Relaxed structures: F-43m ZnSe(110) on Fm-3m Cs2PtCl6(110)

3 cells of ZnSe(110) on 1 of Cs2PtCl6(110), with [1-1-2] along [1-10]; the film is strained by +3.9% and +3.9% in the plane and −2.3% along its normal. The learned potential PET-MAD placed the film on the substrate, for up to three pairs of terminations. DFT then relaxed up to 6 Å on each side of the interface, with the rest of the substrate held and the rest of the film rigid, and the same atoms of each slab alone.

The interface (36 Cl, 12 Cs, 6 Pt, 30 Se and 30 Zn atoms), relaxed in r2SCAN+rVV10:
114
Lattice="7.1792 0 0 0 10.153 0 0 0 56" pbc="T T F"
Cl 1.934 5.071 7.462
Cl 5.24 5.074 7.457
Cs 0.004 2.634 9.12
Cl 3.589 2.735 9.101
Pt 3.588 5.075 9.101
Cl 3.586 7.416 9.097
Cs 0 7.516 9.125
Cl 1.934 5.073 10.772
Cl 5.246 5.074 10.768
Cl 1.645 -0.001 11.017
Cl 5.535 10.151 11.017
Pt 0.001 0.001 12.685
Cl 0 2.339 12.684
Cs 3.59 2.548 12.697
Cs 3.593 7.604 12.694
Cl 0 7.816 12.688
Cl 1.654 0 14.342
Cl 5.526 0 14.342
Cl 1.936 5.077 14.624
Cl 5.243 5.077 14.624
Cs 0 2.538 16.278
Cl 3.59 2.738 16.278
Pt 3.59 5.077 16.278
Cl 3.59 7.415 16.278
Cs 0 7.615 16.278
Cl 1.936 5.077 17.931
Cl 5.243 5.077 17.931
Cl 1.654 0 18.213
Cl 5.526 0 18.213
Pt 0 0 19.867
Cl 0 2.339 19.867
Cs 3.59 2.538 19.867
Cs 3.59 7.615 19.867
Cl 0 7.814 19.867
Cl 1.654 0 21.521
Cl 5.526 0 21.521
Cl 1.936 5.077 21.803
Cl 5.243 5.077 21.803
Cs 0 2.527 23.444
Cl 3.59 2.741 23.457
Pt 3.588 5.079 23.46
Cl 3.584 7.416 23.465
Cs 7.174 7.619 23.462
Cl 1.936 5.078 25.118
Cl 5.229 5.085 25.125
Cl 1.658 10.143 25.324
Cl 5.459 10.123 25.317
Cl 7.113 2.351 26.942
Pt 7.108 0.01 26.982
Cs 3.582 2.474 26.996
Cl 7.116 7.823 27.04
Cs 3.519 7.698 27.07
Cl 1.553 0.115 28.645
Cl 5.495 0.045 28.653
Se 6.018 3.906 30.763
Se 1.267 7.234 30.775
Se 3.612 0.571 30.995
Zn 1.397 9.642 31.111
Zn 6.355 6.218 31.382
Zn 3.963 2.893 31.481
Se 7.177 0.552 32.805
Zn 0.011 3.054 32.751
Zn 2.405 6.496 32.787
Se 4.778 7.332 32.837
Se 2.346 3.982 32.875
Zn 4.852 9.831 32.861
Se 3.585 0.564 34.806
Zn 3.622 3.073 34.817
Se 5.983 3.934 34.763
Zn 6.016 6.451 34.807
Se 1.191 7.339 34.783
Zn 1.227 9.852 34.786
Se 7.168 0.566 36.734
Zn 0.028 3.077 36.734
Se 2.382 3.95 36.734
Zn 2.421 6.461 36.734
Se 4.775 7.335 36.734
Zn 4.814 9.845 36.734
Se 3.578 0.566 38.684
Zn 3.618 3.077 38.685
Se 5.971 3.95 38.684
Zn 6.011 6.461 38.685
Se 1.185 7.335 38.684
Zn 1.224 9.845 38.685
Se 7.168 0.566 40.634
Zn 0.028 3.077 40.635
Se 2.382 3.95 40.634
Zn 2.421 6.461 40.635
Se 4.775 7.335 40.634
Zn 4.814 9.845 40.635
Se 3.578 0.566 42.584
Zn 3.618 3.077 42.585
Se 5.971 3.95 42.584
Zn 6.011 6.461 42.585
Se 1.185 7.335 42.584
Zn 1.224 9.845 42.585
Se 0.001 0.558 44.542
Zn 0.037 3.074 44.513
Se 2.394 3.942 44.542
Zn 2.43 6.458 44.513
Se 4.788 7.327 44.542
Zn 4.823 9.842 44.513
Se 3.58 0.564 46.485
Zn 3.624 3.074 46.54
Se 5.973 3.948 46.485
Zn 6.017 6.458 46.54
Se 1.187 7.333 46.485
Zn 1.231 9.843 46.54
Zn 0.374 2.827 47.929
Zn 2.768 6.211 47.929
Zn 5.161 9.596 47.929
Se 0.068 0.507 48.522
Se 2.461 3.891 48.522
Se 4.854 7.276 48.522

The strained slab of F-43m ZnSe(110) alone (30 Se and 30 Zn atoms), relaxed in r2SCAN+rVV10:
60
Lattice="7.1792 0 0 0 10.153 0 0 0 32" pbc="T T F"
Se 3.641 0.515 7.138
Se 6.034 3.899 7.138
Se 1.248 7.284 7.137
Zn 3.949 2.834 7.732
Zn 6.342 6.218 7.731
Zn 1.556 9.603 7.731
Zn 0.02 3.08 9.119
Zn 2.413 6.465 9.118
Zn 4.806 9.849 9.12
Se 7.154 0.57 9.177
Se 2.368 3.956 9.177
Se 4.762 7.34 9.177
Se 3.578 0.563 11.118
Zn 3.613 3.079 11.146
Se 5.971 3.947 11.117
Zn 6.006 6.463 11.146
Se 1.185 7.331 11.117
Zn 1.22 9.848 11.146
Se 7.153 0.573 13.074
Zn 0.013 3.084 13.075
Se 2.367 3.957 13.074
Zn 2.406 6.468 13.075
Se 4.76 7.341 13.074
Zn 4.799 9.852 13.075
Se 3.563 0.573 15.024
Zn 3.602 3.084 15.025
Se 5.956 3.957 15.024
Zn 5.995 6.468 15.025
Se 1.17 7.341 15.024
Zn 1.209 9.852 15.025
Se 7.153 0.573 16.974
Zn 0.013 3.084 16.975
Se 2.367 3.957 16.974
Zn 2.406 6.468 16.975
Se 4.76 7.341 16.974
Zn 4.799 9.852 16.975
Se 3.563 0.573 18.924
Zn 3.602 3.084 18.925
Se 5.956 3.957 18.924
Zn 5.995 6.468 18.925
Se 1.17 7.341 18.924
Zn 1.209 9.852 18.925
Se 7.166 0.565 20.883
Zn 0.022 3.081 20.853
Se 2.379 3.949 20.883
Zn 2.415 6.465 20.853
Se 4.772 7.334 20.883
Zn 4.808 9.849 20.853
Se 3.565 0.571 22.825
Se 5.958 3.955 22.825
Se 1.172 7.34 22.825
Zn 3.609 3.081 22.88
Zn 6.002 6.465 22.88
Zn 1.216 9.85 22.88
Zn 0.359 2.834 24.27
Zn 2.752 6.218 24.27
Zn 5.146 9.603 24.27
Se 0.053 0.514 24.863
Se 2.446 3.898 24.863
Se 4.839 7.283 24.863
